Relaxed point defects in Ho2AlGe2 (Immm)

Each is one defect in a periodic cell, named by the atoms that it adds and removes. Nearby atoms may have rearranged, and its site needn't be the most stable one. Unless it was free, the lattice is the bulk crystal's, which may come from another functional.

One interstitial H atom (Al2Ge4HHo4), relaxed in r2SCAN with the lattice free:
11
Lattice="2.0217 -3.0428 4.314 -2.0242 -2.9944 -4.2804 4.0362 0.0519 -8.5897" pbc="T T T"
Ge 2.014 -4.191 -8.482
Al 3.995 -5.952 -8.419
Ge 1.957 -1.598 -8.445
Ho -0.044 -3.024 -6.629
Ho 4.004 -2.939 -6.625
Al 1.984 -2.906 -4.27
H 1.99 -2.447 -2.517
Ho -0.024 -2.905 -1.682
Ho 3.99 -2.942 -1.684
Ge 1.952 -4.25 0.106
Ge 2.007 -1.633 0.228
